Relaxed structures: Ge/Si0.84375Ge0.15625 on Ge0.96875Sn0.03125(001)

Each layer is strained to the substrate's lattice, and an alloy is one quasirandom cell.

Bulk Si0.84375Ge0.15625, strained in its (001) plane (5 Ge and 27 Si atoms), relaxed in r2SCAN+rVV10:
32
Lattice="8.0299 0 0 0 8.0299 0 0 0 10.5897" pbc="T T T"
Si 0.001 0.026 0.685
Ge 4.014 0.031 0.678
Si 0.025 3.989 0.662
Si 3.989 3.985 0.654
Si 1.986 0.011 2.012
Si 6.044 0.011 2.013
Si 2.011 4.003 1.989
Ge 6.019 4.003 1.99
Si 2.004 2.009 3.326
Si 6.026 1.985 3.347
Si 2.029 6.02 3.292
Si 6.001 6.044 3.313
Si 0.003 2.007 4.646
Si 4.012 2.003 4.639
Ge 0.003 6.023 4.643
Si 4.012 6.027 4.635
Si 4.015 4.011 5.95
Si 0.003 0.029 5.979
Si 4.012 0.004 5.957
Si 0 3.986 5.971
Si 2.011 0.011 7.276
Si 6.019 0.011 7.277
Si 2.007 4.005 7.268
Si 6.023 4.005 7.27
Si 2.008 2.009 8.599
Si 6.022 2.012 8.606
Si 2.003 6.022 8.551
Si 6.027 6.019 8.558
Si 0.004 2.005 9.925
Si 4.011 2.03 9.903
Ge 0.004 6.025 9.923
Ge 4.011 5.999 9.898

A superlattice of the two layers (56 Ge and 40 Si atoms), relaxed in r2SCAN:
96
Lattice="8.0299 0 0 0 8.0299 0 0 0 32.7854" pbc="T T T"
Ge 0.007 0.025 0.715
Ge 0 3.989 0.716
Ge 4.015 4.017 0.676
Ge 4.009 8.027 0.688
Ge 2.014 0.002 2.119
Ge 6.017 0.002 2.107
Ge 2.016 4.012 2.109
Ge 6.014 4.012 2.109
Ge 2.016 2.01 3.525
Ge 6.014 2.007 3.52
Ge 2.009 6.02 3.518
Ge 6.021 6.023 3.514
Ge -0.001 2.009 4.925
Ge 4.016 2.008 4.938
Ge -0.001 6.021 4.926
Ge 4.016 6.022 4.929
Ge 0 0 6.336
Ge -0.001 4.015 6.338
Ge 4.016 4.017 6.343
Ge 4.015 8.028 6.341
Ge 2.007 -0.001 7.749
Ge 6.023 -0.001 7.748
Ge 2.007 4.016 7.751
Ge 6.023 4.016 7.75
Ge 2.008 2.007 9.159
Ge 6.022 2.007 9.158
Ge 2.007 6.023 9.16
Ge 6.022 6.023 9.158
Ge 4.016 2.008 10.571
Ge 8.029 2.006 10.567
Ge 4.016 6.022 10.571
Ge 8.029 6.024 10.566
Ge 4.018 0 11.982
Ge 8.027 -0.001 11.979
Ge -0.001 4.016 11.97
Ge 4.015 4.015 11.984
Ge 2.005 -0.001 13.384
Ge 6.024 -0.001 13.398
Ge 1.999 4.016 13.385
Ge 6.03 4.016 13.388
Ge 1.998 2.006 14.789
Ge 6.031 2.013 14.801
Ge 2.001 6.024 14.793
Ge 6.028 6.017 14.805
Ge 0.005 2.004 16.227
Ge 4.009 2.031 16.188
Ge 0.005 6.026 16.226
Ge 4.009 5.999 16.198
Ge 4.014 0.006 17.583
Si 0.027 4.016 17.571
Si 3.987 4.01 17.559
Si 0.001 8.029 17.595
Si 1.986 0.003 18.917
Si 6.043 0.003 18.918
Si 2.011 4.012 18.895
Ge 6.018 4.012 18.893
Si 2.004 2.01 20.222
Si 6.025 1.986 20.241
Si 2.03 6.02 20.206
Si 6 6.044 20.225
Si 0.003 2.007 21.542
Si 4.012 2.003 21.536
Ge 0.003 6.023 21.55
Si 4.012 6.027 21.543
Si 4.016 4.009 22.85
Si 0.003 0.031 22.878
Si 4.012 0.006 22.857
Si -0.001 3.984 22.871
Si 2.011 0.012 24.173
Si 6.019 0.012 24.175
Si 2.007 4.004 24.166
Si 6.023 4.004 24.167
Si 2.003 6.023 25.447
Si 2.008 2.008 25.496
Si 6.022 2.012 25.502
Si 6.027 6.019 25.453
Si 0.004 2.005 26.82
Si 4.011 2.03 26.796
Ge 0.004 6.025 26.817
Ge 4.011 5.999 26.792
Si 0.025 3.988 28.145
Si 3.989 3.984 28.137
Si 0.001 0.027 28.167
Ge 4.015 0.032 28.161
Si 1.985 0.012 29.493
Si 6.045 0.012 29.496
Si 2.011 4.002 29.47
Ge 6.019 4.001 29.472
Si 2.004 2.01 30.81
Si 6.027 1.985 30.833
Si 2.029 6.019 30.77
Si 6.002 6.044 30.792
Si 0.005 2.008 32.128
Si 4.011 2.002 32.116
Ge 0.005 6.021 32.113
Si 4.011 6.028 32.101
